Relaxed structures: PdAl2 with Bi on 1 of 14 Al sites

The cell and atoms relaxed within their starting symmetry. The learned potential PET-MAD chose the sites of any additives.

The crystal (Al13BiPd7), relaxed in r2SCAN:
{"group": "R3", "cell": {"a": 11.171, "c": 10.343}, "sites": [["Al", "3a", 0, 0, 0.3171], ["Al", "9b", 0.0483, 0.2374, 0.4877], ["Al", "9b", 0.0489, 0.2451, 0.9933], ["Al", "9b", 0.1415, 0.7202, 0.3177], ["Al", "9b", 0.1439, 0.7141, 0.8219], ["Bi", "3a", 0, 0, 0.8215], ["Pd", "3a", 0, 0, 0.5582], ["Pd", "9b", 0.0456, 0.2373, 0.2373], ["Pd", "9b", 0.1341, 0.7173, 0.5766]]}
